Relaxed structures from a DFT study of Ti3P (P42/n)

They can include metastable forms and reference structures, such as a clean host or a free molecule. Learned potentials proposed many of the starting structures, and made any amorphous part.

A crystal (Ti3P), relaxed in rev-vdW-DF2:
{"group": "P4_2/n", "origin": 2, "cell": {"a": 9.911, "c": 4.957}, "sites": [["P", "8g", 0.0433, 0.2088, 0.4635], ["Ti", "8g", 0.0338, 0.5689, 0.7598], ["Ti", "8g", 0.1104, 0.222, 0.9684], ["Ti", "8g", 0.1437, 0.667, 0.2861]]}
